Relaxed surfaces of Sn6ZnMg5Sb12 (I-4)

Miller indices refer to the conventional cell with roughly a = 6.5 Å, c = 38.7 Å. A slab's termination, or an adsorbate's site, needn't be the most stable one. Unless it was free, the lattice is the bulk crystal's, which may come from another functional.

A (110) slab (30 Mg, 72 Sb, 36 Sn and 6 Zn atoms), relaxed in r2SCAN:
144
Lattice="9.2054 0 0 0 38.7267 0 0 0 28.3733" pbc="T T F"
Sb 4.687 7.836 6.878
Sb 0.014 14.386 6.881
Sb 4.491 1.639 7.032
Sb 4.499 14.251 7.083
Sb 9.137 1.369 7.244
Sb 9.191 7.8 7.245
Sn 2.193 15.704 7.818
Mg 6.881 15.665 7.775
Sn 2.217 2.838 7.877
Mg 2.424 9.177 7.865
Sn 6.812 9.194 7.856
Mg 6.862 2.833 8.024
Zn 3.821 38.686 8.912
Sb 6.783 24.064 8.989
Sb 2.095 30.708 9.082
Sn 4.584 19.799 9.151
Mg 0.073 13.047 9.369
Sb 2.225 24.04 9.353
Sb 6.88 30.626 9.424
Sb 1.821 37.052 9.389
Mg 4.734 6.675 9.479
Sb 2.325 17.918 9.503
Sb 6.834 17.901 9.452
Sb 6.993 11.365 9.596
Sn 4.606 12.912 9.567
Sb 2.468 4.961 9.662
Sn 0.08 6.492 9.742
Sb 2.284 11.301 9.678
Sn 8.939 0.256 9.859
Sb 6.932 4.917 9.877
Zn 9.185 18.911 9.949
Sn 4.629 25.359 9.993
Mg 9.014 25.417 10.01
Mg 4.415 31.905 10.075
Sn 0.003 32.054 10.159
Sb 6.12 38.14 10.279
Mg 6.743 22.68 11.507
Sb 9.063 20.986 11.578
Mg 2.141 29.308 11.561
Sn 6.831 16.221 11.741
Sb 4.388 27.547 11.727
Sb 9.163 14.592 11.755
Mg 2.264 16.229 11.798
Sb 4.554 20.932 11.849
Sn 2.237 22.544 11.758
Sb 9.141 27.544 11.826
Sn 6.772 29.111 11.813
Sb 4.526 34.067 11.835
Mg 2.589 3.182 11.857
Sb 4.646 8.152 11.911
Sb 4.552 14.557 11.889
Sb 9.035 34.227 11.935
Sn 2.247 35.759 11.893
Sb 5.01 1.468 11.951
Mg 6.972 9.771 11.961
Mg 6.671 35.852 11.968
Sb 0.045 8.121 12.062
Sn 2.335 9.786 12.066
Sb 0.233 1.685 12.24
Sn 7.171 3.359 12.226
Sb 6.774 24.323 13.845
Sn 9.031 19.392 13.941
Sb 6.632 17.866 14.029
Zn 4.478 19.463 14.002
Mg 4.385 25.84 14.046
Sb 2.269 30.8 14
Sb 2.307 17.928 14.07
Sn 9.123 25.891 14.133
Sb 6.837 30.758 14.125
Mg 9.127 32.395 14.134
Sb 2.468 4.747 14.221
Sn 4.686 6.528 14.241
Sb 6.971 11.395 14.248
Mg 4.681 13.032 14.24
Sn 0.034 13.092 14.171
Sb 2.135 24.111 14.153
Sn 4.569 32.456 14.202
Mg 0.217 6.477 14.327
Sb 7.176 37.229 14.344
Sb 2.295 37.291 14.303
Sn 4.777 0.028 14.433
Zn 0.124 0.1 14.371
Sb 2.333 11.437 14.373
Sb 7.034 4.959 14.529
Sb 4.37 21.048 16.133
Sn 6.637 22.722 16.147
Sb 4.558 27.485 16.312
Sn 2.268 29.149 16.307
Sb 4.773 14.863 16.439
Mg 7.137 16.489 16.405
Sb 8.798 20.832 16.422
Mg 6.836 29.134 16.413
Sb 0.049 1.569 16.524
Sb 4.667 8.181 16.547
Sb 0.077 14.703 16.538
Sn 2.356 16.396 16.48
Mg 2.014 22.545 16.516
Sb 9.162 27.515 16.462
Sb 0.051 33.921 16.484
Sn 2.366 3.181 16.615
Sb 0.214 8.184 16.647
Sn 7.036 9.747 16.561
Sb 4.645 33.955 16.618
Mg 2.339 35.592 16.575
Sn 6.978 35.584 16.632
Sb 4.745 1.622 16.795
Mg 2.461 9.944 16.812
Mg 7.065 3.317 16.867
Sb 7.688 18.777 18.095
Sn 4.599 12.691 18.214
Mg 0.187 12.542 18.298
Sn 9.179 5.995 18.38
Mg 4.794 6.054 18.364
Zn 4.623 38.274 18.424
Sn 4.869 19.619 18.515
Sb 6.876 24.28 18.497
Sn 4.523 25.855 18.631
Sb 2.135 24.324 18.711
Sb 2.318 30.664 18.695
Sb 6.815 30.729 18.777
Sn 9.202 32.276 18.806
Sb 6.928 11.263 18.949
Mg 9.074 26.038 18.894
Sb 2.278 37.281 18.871
Sb 6.974 37.265 18.921
Sb 2.378 4.677 19.021
Sb 2.782 17.689 18.984
Mg 4.53 32.41 19.004
Sn 0.019 0.436 19.223
Sb 2.508 11.345 19.291
Sb 7.025 4.701 19.384
Zn 0.781 19.322 19.461
Mg 6.946 22.196 20.35
Sn 2.385 22.202 20.496
Mg 2.179 28.54 20.508
Sn 6.996 28.557 20.517
Mg 6.927 35.029 20.598
Sn 2.409 35.067 20.555
Sb 4.671 20.733 21.129
Sb 4.617 27.163 21.128
Sb 0.112 21.002 21.341
Sb 0.103 33.614 21.29
Sb 9.121 27.2 21.496
Sb 4.588 33.749 21.492
